Relaxed structures from a DFT study of these cases:
- an O vacancy with added F near the interface of amorphous HfO2 on amorphous InGaZn4O7
- an O vacancy near the interface of amorphous HfO2 on amorphous InGaZn4O7

They can include metastable forms and reference structures, such as a clean host or a free molecule. Learned potentials proposed many of the starting structures, and made any amorphous part.

A periodic cell (FGa11Hf40In11O156Zn44, net moment 1 μB), relaxed in r2SCAN:
263
Lattice="11 0 0 0 11 0 0 0 26.5684" pbc="T T T"
O 4.394 8.603 0.126
O 10.939 7.107 0.549
O 2.952 6.459 0.662
In 1.468 2.512 0.856
O 6.766 8.964 0.924
O 9.713 9.486 0.871
Zn 7.338 7.106 1.122
Zn 0.135 10.79 1.062
O 6.174 5.547 1.304
O 1.885 9.974 1.34
Zn 5.893 1.792 1.448
O 1.274 4.473 1.48
Zn 2.872 8.361 1.457
O 5.172 10.975 1.514
In 7.988 10.502 1.599
O 10.85 1.568 2.02
Zn 4.428 5.998 1.979
Zn 3.32 0.053 2.133
Zn 10.16 7.916 2.184
O 7.79 1.444 2.296
O 2.62 1.846 2.476
Zn 5.534 9.136 2.527
O 5.379 3.257 2.563
O 8.897 4.128 2.659
Zn 6.92 4.362 2.691
Ga 9.289 2.363 2.77
O 8.415 7.256 2.782
O 4.23 7.794 2.866
Zn 1.461 5.177 3.227
O 3.444 5.412 3.603
O 0.105 6.516 3.639
O 7.044 9.959 3.581
Zn 0.974 1.84 3.72
In 3.728 3.209 3.745
O 10.256 9.181 3.898
O 3.986 10.567 3.985
In 9.041 5.708 4.118
Zn 5.782 0.241 4.379
O 1.706 3.525 4.434
O 9.948 1.88 4.505
O 2.182 8.362 4.539
Zn 8.208 8.696 4.464
O 7.09 4.882 4.609
Ga 3.601 7.036 4.606
Zn 10.135 10.944 4.716
Ga 0.398 7.962 4.761
O 5.029 2.055 5.022
O 1.268 0.298 5.083
Ga 2.736 10.031 5.159
Zn 6.375 3.358 5.463
O 8.276 7.2 5.669
O 5.049 7.384 5.693
Zn 1.045 4.687 5.911
O 10.051 4.965 5.862
Zn 9.56 3.068 6.099
Zn 6.529 6.146 6.083
O 8.891 10.385 6.098
O 2.384 6.108 6.219
O 6.001 10.841 6.381
Ga 1.185 1.348 6.637
O 0.1 7.944 6.572
O 7.769 2.417 6.723
Zn 5.365 8.98 6.729
Zn 4.676 1.31 6.765
Ga 7.686 0.501 6.927
O 0.45 2.989 6.918
O 5.366 4.508 6.857
O 3.277 9.482 6.879
In 9.471 6.574 7.325
O 2.854 1.125 7.402
Zn 3.711 5.29 7.411
Zn 10.191 9.566 7.36
Zn 1.996 7.683 7.522
O 0.121 0.283 7.712
O 7.643 5.53 7.973
O 6.351 8.347 8.345
In 6.609 3.65 8.393
O 5.236 2.026 8.5
Ga 2.659 10.461 8.468
O 7.708 0.272 8.746
Zn 0.636 3.886 8.701
O 10.715 5.593 8.742
O 2.608 4.135 8.807
O 3.495 6.911 8.795
O 9.412 8.396 8.758
O 1.484 9.073 8.873
Zn 3.322 2.359 9.188
Ga 0.239 0.933 9.441
Zn 4.628 8.371 9.416
Zn 5.753 0.539 9.599
In 6.72 6.464 9.595
O 4.196 10.262 9.601
O 2.041 0.784 9.844
O 10.662 2.604 9.805
In 7.706 9.346 9.791
O 5.334 4.897 10.028
In 3.273 5.509 10.349
In 10.943 8.94 10.305
Zn 8.268 1.36 10.417
O 7.371 3.124 10.408
O 10.12 10.887 10.406
Ga 10.271 5.919 10.466
O 8.417 6.136 10.884
O 6.007 8.006 10.857
O 4.064 2.106 11.043
O 0.498 7.121 11.149
O 6.896 10.995 11.096
Zn 5.574 3.35 11.33
O 8.923 8.88 11.508
In 3.334 10.996 11.528
Zn 8.393 4.277 11.632
O 10.386 4.554 11.729
Zn 10.736 2.631 11.759
O 2.223 4.594 11.945
O 1.613 9.79 11.973
O 3.721 6.84 12.15
Zn 2.061 7.933 12.184
Zn 9.409 10.631 12.249
O 9.063 1.597 12.307
Zn 2.689 2.68 12.335
Zn 8.313 7.384 12.537
Ga 5.168 7.963 12.566
O 4.698 9.763 12.652
Zn 6.395 10.8 12.94
O 0.993 1.85 12.974
Zn 0.53 5.465 13.047
O 5.184 4.026 13.161
Zn 3.527 5.134 13.348
O 6.557 7.055 13.425
O 3.652 1.002 13.495
O 8.191 4.118 13.576
Zn 1.038 10.893 13.679
O 6.512 1.639 13.803
O 1.446 7.072 13.826
Ga 8.253 2.283 13.867
O 9.565 6.657 13.88
O 10.217 9.97 13.885
Zn 6.511 5.121 13.957
O 2.939 3.369 14.317
Zn 10.748 8.116 14.32
O 7.134 9.605 14.305
Zn 4.105 10.326 14.606
Hf 4.776 2.295 14.662
O 10.943 4.285 14.656
O 4.499 8.159 14.742
O 2.208 9.76 14.901
Hf 1.164 2.731 14.964
O 9.293 1.528 15.187
Hf 9.28 5.259 15.352
Hf 2.572 7.84 15.425
Hf 8.734 10.342 15.363
F 3.051 5.762 15.536
Hf 6.507 7.855 15.529
O 0.984 0.883 15.59
O 7.26 5.904 15.625
O 4.759 0.724 16.016
O 5.033 3.793 16.079
O 0.632 7.992 16.15
O 8.468 8.353 16.106
O 8.188 3.763 16.239
O 7.52 0.465 16.544
O 10.22 10.032 16.639
O 1.865 3.304 16.801
Hf 1.275 10.321 16.885
O 5.331 6.548 17.014
O 5.855 9.105 17.006
O 9.824 6.044 17.123
Hf 8.725 2.061 17.228
O 2.877 8.791 17.224
Hf 3.402 4.583 17.291
Hf 6.604 4.711 17.381
Hf 10.079 8.052 17.467
Hf 5.835 0.088 17.669
O 10.258 3.53 18.047
O 1.944 0.711 18.094
Hf 4.471 7.928 18.203
O 10.162 1.046 18.302
O 7.233 2.857 18.33
O 2.967 6.241 18.343
Hf 0.896 2.314 18.523
O 4.913 4.257 18.575
O 7.68 5.8 18.729
O 0.303 9.41 18.656
O 8.729 8.662 18.912
O 7.5 0.297 19.002
O 4.737 9.88 18.974
O 5.072 1.487 19.218
O 2.357 3.811 19.185
Hf 9.566 5.109 19.188
O 0.294 6.857 19.331
Hf 9.36 10.598 19.576
O 5.629 7.417 19.836
Hf 1.826 5.675 20.128
Hf 4.192 3.203 20.163
Hf 7.218 1.983 20.328
Hf 7.658 7.693 20.316
O 8.663 3.629 20.366
Hf 1.06 8.767 20.379
O 0.652 1.998 20.519
O 2.39 10.305 20.572
Hf 4.351 10.953 20.571
O 10.962 4.663 20.719
O 2.741 7.561 20.65
O 8.994 1.12 20.846
O 8.978 6.396 20.937
O 5.91 3.406 21.129
O 10.88 10.341 21.064
O 3.342 1.649 21.233
O 3.558 4.974 21.215
O 8.357 9.509 21.279
O 6.166 0.509 21.426
Hf 10.025 2.74 21.574
Hf 4.69 7.369 21.686
Hf 1.579 0.699 21.873
O 4.702 9.436 21.906
O 10.959 7.982 22.06
O 6.705 7.99 22.168
O 1.396 5.924 22.324
Hf 10.203 5.905 22.5
O 5.758 5.875 22.626
O 7.862 2.535 22.663
Hf 6.588 10.044 22.735
O 10.829 1.153 22.943
Hf 9.892 9.859 22.862
O 1.725 3.228 22.953
Hf 6.551 4.064 22.996
O 1.631 9.721 23.034
O 10.298 3.948 23.196
Hf 2.939 4.656 23.168
O 3.572 7.267 23.374
O 8.275 5.483 23.454
Hf 1.545 7.706 23.466
O 4.622 3.474 23.632
O 8.287 10.884 23.553
O 2.337 0.98 23.82
O 8.842 8.254 23.774
Hf 7.104 7.076 24.107
O 5.735 0.583 24.219
Hf 0.543 2.447 24.502
O 10.95 6.719 24.469
O 6.066 8.886 24.51
Hf 7.757 1.494 24.667
O 10.769 9.679 24.755
Hf 4.063 1.874 24.859
Zn 9.147 4.129 24.909
O 2.445 5.665 24.866
O 7.19 3.567 24.981
O 9.547 2.087 25.105
Hf 1.843 10.413 25.065
O 5.594 6.091 25.239
O 2.135 8.382 25.292
Hf 3.905 7.138 25.487
O 2.407 2.911 25.591
O 10.99 4.098 25.734
Hf 9.844 8.098 25.654
O 3.68 0.019 25.763
O 8.176 7.01 25.914
O 0.807 0.89 26.058
Hf 5.569 10.17 26.078
O 7.306 0.36 26.307
Zn 5.912 4.386 26.28
O 5.127 2.581 26.37
Hf 1.088 5.637 26.42

A periodic cell (FGa11Hf40In11O156Zn44, charge +1), relaxed in r2SCAN:
263
Lattice="11 0 0 0 11 0 0 0 26.5684" pbc="T T T"
O 4.39 8.614 0.15
O 10.944 7.116 0.555
O 2.952 6.474 0.673
In 1.469 2.511 0.858
O 6.774 8.97 0.923
O 9.717 9.495 0.876
Zn 7.34 7.111 1.119
Zn 0.153 10.785 1.062
O 6.176 5.551 1.316
Zn 5.9 1.797 1.441
O 1.283 4.474 1.49
Zn 2.862 8.365 1.463
O 1.869 9.968 1.463
O 5.171 10.982 1.53
In 7.992 10.514 1.59
O 10.857 1.57 2.03
Zn 4.429 6.013 1.978
Zn 3.325 0.058 2.16
Zn 10.167 7.927 2.182
O 7.797 1.446 2.311
O 2.625 1.857 2.485
Zn 5.539 9.143 2.512
O 5.398 3.25 2.585
O 8.905 4.129 2.674
Zn 6.93 4.369 2.693
Ga 9.298 2.364 2.773
O 8.425 7.258 2.789
O 4.242 7.802 2.882
Zn 1.472 5.18 3.231
O 3.452 5.421 3.617
O 7.05 9.96 3.584
Zn 0.982 1.843 3.723
In 3.734 3.215 3.741
O 0.114 6.514 3.657
O 10.254 9.181 3.914
O 3.993 10.579 4.015
In 9.052 5.709 4.123
Zn 5.792 0.24 4.381
Zn 8.206 8.678 4.436
O 9.954 1.883 4.515
O 1.719 3.526 4.451
O 7.099 4.886 4.62
Ga 3.619 7.054 4.601
O 2.188 8.361 4.571
Zn 10.132 10.947 4.717
Ga 0.402 7.965 4.771
O 5.031 2.061 5.033
O 1.271 0.303 5.096
Ga 2.737 10.037 5.171
Zn 6.37 3.365 5.457
O 8.277 7.205 5.676
O 5.043 7.384 5.724
Zn 1.044 4.688 5.92
O 10.049 4.967 5.873
Zn 9.559 3.071 6.1
Zn 6.533 6.152 6.084
O 8.902 10.418 6.12
O 2.37 6.105 6.25
O 6.009 10.848 6.39
Ga 1.186 1.352 6.645
O 0.093 7.95 6.581
O 7.766 2.432 6.736
Zn 5.368 8.991 6.74
Zn 4.673 1.306 6.766
Ga 7.685 0.516 6.944
O 0.447 2.988 6.927
O 5.367 4.514 6.861
O 3.283 9.497 6.893
In 9.47 6.581 7.329
O 2.856 1.139 7.415
Zn 3.716 5.302 7.415
Zn 10.186 9.572 7.367
Zn 1.994 7.681 7.532
O 0.147 0.272 7.728
O 7.636 5.54 7.985
In 6.598 3.663 8.398
O 6.352 8.359 8.359
O 5.243 2.032 8.496
Ga 2.652 10.466 8.476
Zn 0.64 3.891 8.709
O 10.708 5.593 8.742
O 7.709 0.283 8.759
O 2.611 4.141 8.812
O 3.51 6.914 8.809
O 9.406 8.399 8.763
O 1.492 9.065 8.884
Zn 3.323 2.363 9.188
Zn 4.627 8.382 9.437
Ga 0.24 0.936 9.452
Zn 5.741 0.559 9.62
In 6.721 6.478 9.606
O 4.194 10.27 9.604
O 10.665 2.608 9.806
In 7.706 9.359 9.801
O 2.041 0.786 9.854
O 5.343 4.901 10.019
In 10.946 8.945 10.313
Zn 8.26 1.363 10.429
O 7.369 3.131 10.399
In 3.281 5.512 10.356
O 10.118 10.885 10.406
Ga 10.268 5.923 10.466
O 8.416 6.139 10.881
O 6.006 8.006 10.869
O 4.078 2.103 11.031
O 0.494 7.123 11.144
O 6.886 10.996 11.1
Zn 5.576 3.357 11.337
O 8.92 8.883 11.508
In 3.325 10.995 11.533
Zn 8.39 4.281 11.633
O 10.384 4.556 11.723
Zn 10.737 2.637 11.764
O 2.232 4.585 11.927
O 1.604 9.782 11.962
O 3.717 6.842 12.134
Zn 2.057 7.931 12.193
O 9.059 1.599 12.301
Zn 2.696 2.677 12.333
Zn 9.413 10.634 12.254
Zn 8.314 7.39 12.547
Ga 5.16 7.961 12.592
O 4.692 9.764 12.644
Zn 6.387 10.801 12.948
O 0.995 1.844 12.961
Zn 0.488 5.479 13.065
O 5.17 4.038 13.15
Zn 3.502 5.138 13.356
O 6.563 7.048 13.422
O 3.647 1.003 13.477
O 8.18 4.115 13.563
Zn 1.034 10.89 13.683
O 6.506 1.646 13.79
O 1.452 7.058 13.825
Ga 8.249 2.284 13.87
O 9.581 6.647 13.868
O 10.218 9.961 13.88
Zn 6.503 5.116 13.963
O 2.931 3.364 14.31
Zn 10.75 8.113 14.336
O 7.14 9.601 14.294
O 10.927 4.273 14.648
Zn 4.098 10.327 14.603
Hf 4.77 2.296 14.659
O 4.503 8.145 14.712
O 2.208 9.744 14.886
Hf 1.157 2.725 14.961
O 9.296 1.52 15.178
Hf 9.275 5.257 15.361
Hf 2.576 7.833 15.431
Hf 8.736 10.335 15.365
F 3.064 5.753 15.514
Hf 6.508 7.851 15.533
O 0.993 0.872 15.575
O 7.26 5.9 15.622
O 4.753 0.722 16.002
O 5.03 3.793 16.068
O 8.471 8.346 16.101
O 8.184 3.753 16.225
O 0.639 7.973 16.151
O 7.518 0.462 16.536
O 10.231 10.02 16.63
O 1.854 3.306 16.793
Hf 1.283 10.322 16.888
O 5.331 6.558 17.006
O 5.849 9.109 16.995
O 9.823 6.041 17.125
Hf 8.72 2.057 17.227
O 2.886 8.803 17.214
Hf 3.394 4.583 17.285
Hf 6.601 4.708 17.379
Hf 10.088 8.048 17.475
Hf 5.832 0.092 17.665
O 10.248 3.528 18.046
O 1.941 0.722 18.087
Hf 4.471 7.929 18.205
O 10.161 1.042 18.294
O 7.23 2.86 18.324
O 2.96 6.247 18.323
Hf 0.889 2.321 18.523
O 4.907 4.258 18.565
O 7.675 5.794 18.719
O 0.311 9.414 18.653
O 8.73 8.666 18.91
O 7.498 0.303 18.994
O 4.742 9.883 18.972
O 5.073 1.492 19.215
O 2.35 3.82 19.178
Hf 9.556 5.109 19.19
O 0.288 6.865 19.326
Hf 9.357 10.603 19.574
O 5.631 7.421 19.837
Hf 1.822 5.683 20.123
Hf 4.188 3.212 20.161
Hf 7.21 1.985 20.325
Hf 7.656 7.707 20.322
O 8.655 3.632 20.368
Hf 1.06 8.774 20.381
O 0.642 2.009 20.519
O 2.744 7.568 20.633
O 2.387 10.315 20.559
Hf 4.348 10.961 20.566
O 10.954 4.673 20.723
O 8.986 1.123 20.845
O 8.97 6.401 20.934
O 5.906 3.411 21.128
O 10.875 10.348 21.061
O 3.335 1.658 21.221
O 3.555 4.984 21.208
O 8.353 9.515 21.279
O 6.16 0.515 21.428
Hf 10.013 2.743 21.579
Hf 4.686 7.378 21.686
Hf 1.574 0.706 21.86
O 4.692 9.444 21.905
O 10.95 7.989 22.064
O 6.698 8 22.175
O 1.394 5.939 22.321
Hf 10.202 5.908 22.493
O 5.749 5.882 22.635
O 7.862 2.54 22.668
Hf 6.57 10.054 22.744
O 10.831 1.16 22.945
Hf 9.879 9.866 22.857
O 1.729 3.256 22.967
Hf 6.549 4.071 22.994
O 1.637 9.727 23.015
O 10.296 3.953 23.201
Hf 2.948 4.681 23.169
O 3.562 7.267 23.371
O 8.271 5.491 23.451
Hf 1.534 7.714 23.47
O 4.622 3.483 23.637
O 8.276 10.889 23.558
O 2.346 0.996 23.803
O 8.831 8.265 23.783
Hf 7.099 7.081 24.109
O 5.725 0.586 24.227
Hf 0.542 2.465 24.5
O 10.948 6.725 24.475
O 6.04 8.886 24.519
Hf 7.759 1.506 24.667
O 10.775 9.676 24.742
Hf 4.06 1.886 24.863
Zn 9.143 4.14 24.911
O 2.447 5.679 24.878
O 7.186 3.576 24.982
Hf 1.839 10.43 25.028
O 9.546 2.094 25.11
O 5.589 6.105 25.253
O 2.144 8.408 25.29
Hf 3.904 7.16 25.489
O 2.401 2.915 25.598
O 10.985 4.106 25.743
Hf 9.844 8.101 25.651
O 3.665 0.028 25.773
O 8.179 7.008 25.917
O 0.812 0.885 26.061
Hf 5.557 10.181 26.081
O 7.29 0.381 26.317
Zn 5.907 4.398 26.277
O 5.119 2.596 26.38
Hf 1.088 5.64 26.426

A periodic cell (FGa11Hf40In11O156Zn44, charge +1), relaxed in r2SCAN:
263
Lattice="11 0 0 0 11 0 0 0 26.5684" pbc="T T T"
O 4.377 8.589 0.123
O 10.93 7.11 0.563
O 2.925 6.46 0.663
In 1.511 2.515 0.827
O 6.752 8.958 0.933
O 9.709 9.492 0.902
Zn 7.334 7.106 1.132
Zn 0.132 10.797 1.07
O 6.17 5.544 1.317
Zn 5.901 1.781 1.434
O 1.862 9.966 1.405
O 1.282 4.463 1.464
Zn 2.849 8.357 1.45
O 5.171 10.967 1.532
In 7.977 10.501 1.598
O 10.879 1.579 2.014
Zn 4.425 6.017 1.966
Zn 3.32 0.043 2.139
Zn 10.168 7.932 2.193
O 7.811 1.44 2.303
O 2.645 1.853 2.456
Zn 5.527 9.14 2.538
O 5.433 3.229 2.592
O 8.928 4.129 2.646
Zn 6.953 4.363 2.681
Ga 9.314 2.362 2.754
O 8.427 7.251 2.79
O 4.22 7.799 2.863
Zn 1.483 5.173 3.206
O 3.463 5.407 3.592
O 0.131 6.515 3.646
O 7.051 9.951 3.589
Zn 0.995 1.839 3.706
In 3.754 3.206 3.727
O 10.259 9.18 3.923
O 4 10.576 4
In 9.077 5.699 4.111
Zn 5.799 0.246 4.378
O 1.737 3.518 4.424
Zn 8.215 8.674 4.44
O 9.969 1.883 4.497
O 2.191 8.373 4.547
O 7.134 4.873 4.601
Ga 3.604 7.039 4.595
Zn 10.137 10.951 4.721
Ga 0.413 7.963 4.77
O 5.04 2.058 5.033
O 1.288 0.307 5.089
Ga 2.748 10.036 5.165
Zn 6.397 3.354 5.444
O 8.309 7.198 5.67
O 5.063 7.383 5.676
Zn 1.069 4.677 5.892
O 10.081 4.963 5.862
Zn 6.564 6.155 6.047
Zn 9.582 3.065 6.091
O 8.92 10.426 6.132
O 2.395 6.116 6.176
O 6.028 10.835 6.377
Ga 1.215 1.342 6.646
O 0.124 7.955 6.585
O 7.792 2.427 6.724
Zn 5.379 8.978 6.715
Zn 4.699 1.287 6.768
O 5.428 4.535 6.828
O 0.471 2.978 6.907
O 3.283 9.483 6.887
Ga 7.691 0.515 6.96
Zn 3.758 5.304 7.314
In 9.514 6.576 7.323
O 2.881 1.117 7.422
Zn 10.197 9.577 7.376
Zn 2.022 7.697 7.518
O 0.187 0.264 7.743
O 7.708 5.524 7.968
O 6.378 8.35 8.316
In 6.639 3.669 8.385
O 5.294 2.036 8.461
Ga 2.669 10.455 8.486
Zn 0.715 3.893 8.682
O 2.686 4.12 8.682
O 10.793 5.608 8.73
O 3.562 6.92 8.705
O 7.738 0.298 8.774
O 9.414 8.408 8.767
O 1.513 9.056 8.916
Zn 3.371 2.364 9.173
Zn 4.658 8.373 9.413
Ga 0.27 0.957 9.457
In 6.788 6.506 9.552
O 4.209 10.252 9.617
Zn 5.687 0.668 9.767
O 10.721 2.641 9.797
In 7.696 9.394 9.789
O 2.07 0.796 9.874
O 5.435 4.91 9.972
In 3.38 5.498 10.231
In 10.936 8.969 10.328
Zn 8.29 1.381 10.412
O 7.395 3.135 10.399
O 10.143 10.931 10.429
Ga 10.326 5.902 10.451
O 8.466 6.125 10.841
O 6.096 8.056 10.831
O 4.233 1.997 10.968
O 6.924 0.025 11.14
O 0.447 7.151 11.197
Zn 5.592 3.4 11.351
O 8.938 8.92 11.499
In 3.313 10.952 11.532
Zn 8.425 4.273 11.62
O 2.4 4.433 11.69
O 10.424 4.563 11.742
Zn 10.792 2.651 11.757
O 3.772 6.933 11.893
O 1.599 9.742 11.985
Zn 2.052 7.87 12.148
Zn 9.354 10.683 12.25
O 9.071 1.662 12.311
Zn 2.771 2.63 12.306
Zn 8.33 7.381 12.447
Ga 5.184 7.986 12.533
O 4.714 9.796 12.681
O 1.02 1.843 12.964
Zn 6.392 10.867 12.985
O 5.101 4.108 13.144
Zn 0.297 5.573 13.168
Zn 3.304 5.225 13.257
O 3.649 1.078 13.449
O 6.618 7.111 13.371
O 8.151 4.162 13.556
O 1.823 6.665 13.714
Zn 1.004 10.893 13.667
O 6.487 1.72 13.814
O 9.624 6.621 13.799
Ga 8.242 2.329 13.87
Zn 6.459 5.184 13.899
O 10.153 10.061 13.9
O 2.889 3.444 14.31
O 7.134 9.691 14.37
Zn 10.332 8.228 14.525
Zn 4.079 10.408 14.585
Hf 4.74 2.394 14.662
O 10.843 4.234 14.692
O 4.53 8.046 14.652
O 2.225 9.749 14.83
Hf 1.144 2.737 14.96
O 9.26 1.562 15.21
Hf 2.571 7.805 15.296
Hf 9.208 5.263 15.365
Hf 8.736 10.413 15.442
Hf 6.512 7.893 15.499
O 0.993 0.872 15.567
O 7.212 5.929 15.587
F 2.952 5.807 15.821
O 4.733 0.754 15.983
O 0.603 7.882 15.966
O 8.589 8.309 15.969
O 4.971 3.808 16.135
O 8.121 3.791 16.241
O 7.518 0.496 16.624
O 10.277 9.98 16.667
O 1.822 3.274 16.824
Hf 1.332 10.297 16.851
O 5.357 6.563 17.043
O 5.878 9.124 16.991
O 9.775 6.01 17.121
O 2.899 8.718 17.108
Hf 8.709 2.127 17.255
Hf 3.334 4.571 17.394
Hf 6.55 4.75 17.399
Hf 10.206 7.973 17.521
Hf 5.781 0.11 17.668
O 1.922 0.686 18.09
O 10.214 3.512 18.072
Hf 4.45 7.917 18.18
O 10.105 1.012 18.311
O 7.21 2.869 18.356
Hf 0.852 2.278 18.525
O 2.986 6.248 18.512
O 4.899 4.274 18.626
O 0.549 9.232 18.574
O 7.653 5.831 18.748
O 8.797 8.633 18.893
O 4.647 9.896 18.935
O 7.389 0.259 19.067
O 5.034 1.501 19.225
O 2.307 3.801 19.215
Hf 9.543 5.121 19.211
O 0.183 6.722 19.246
Hf 9.239 10.613 19.598
O 5.587 7.44 19.844
Hf 4.162 3.214 20.201
Hf 1.762 5.657 20.199
Hf 7.633 7.678 20.287
Hf 7.168 2.001 20.352
O 8.621 3.637 20.402
Hf 1.068 8.831 20.43
O 0.595 1.991 20.514
O 2.369 10.343 20.628
Hf 4.335 10.96 20.573
O 10.907 4.653 20.77
O 2.627 7.541 20.819
O 8.936 1.135 20.861
O 8.924 6.388 20.969
O 10.807 10.335 21.017
O 3.328 1.657 21.241
O 5.878 3.414 21.162
O 3.484 4.92 21.293
O 8.292 9.507 21.262
O 6.12 0.528 21.462
Hf 9.983 2.753 21.594
Hf 4.673 7.344 21.707
Hf 1.552 0.764 21.9
O 4.699 9.421 21.879
O 10.936 7.929 22.039
O 6.693 7.959 22.168
O 1.344 5.841 22.39
Hf 10.136 5.91 22.548
O 5.734 5.863 22.646
O 7.823 2.53 22.696
Hf 6.585 10.014 22.706
O 1.61 3.081 22.877
Hf 9.914 9.84 22.88
O 10.78 1.113 22.971
Hf 6.502 4.054 23.036
O 1.464 9.708 23.017
O 10.242 3.933 23.24
Hf 2.819 4.516 23.215
O 3.586 7.333 23.408
Hf 1.551 7.664 23.433
O 8.236 5.462 23.501
O 4.568 3.442 23.637
O 8.274 10.852 23.552
O 2.393 0.903 23.803
O 8.86 8.214 23.758
Hf 7.085 7.078 24.119
O 5.705 0.591 24.252
Hf 0.446 2.436 24.529
O 10.947 6.726 24.489
O 6.078 8.899 24.507
Hf 7.73 1.464 24.656
O 10.708 9.723 24.811
Hf 4.056 1.828 24.872
O 2.423 5.666 24.851
O 7.135 3.532 25.016
Zn 9.083 4.123 24.954
Hf 1.804 10.397 25.048
O 9.5 2.073 25.163
O 5.582 6.087 25.256
O 2.1 8.381 25.273
O 2.351 2.946 25.487
Hf 3.886 7.126 25.485
O 10.939 4.107 25.749
Hf 9.837 8.099 25.665
O 3.642 0.003 25.81
O 8.162 7.026 25.924
O 0.812 0.899 26.063
Hf 5.545 10.158 26.088
O 7.269 0.367 26.325
Zn 5.867 4.376 26.303
O 5.029 2.597 26.417
Hf 1.062 5.641 26.41
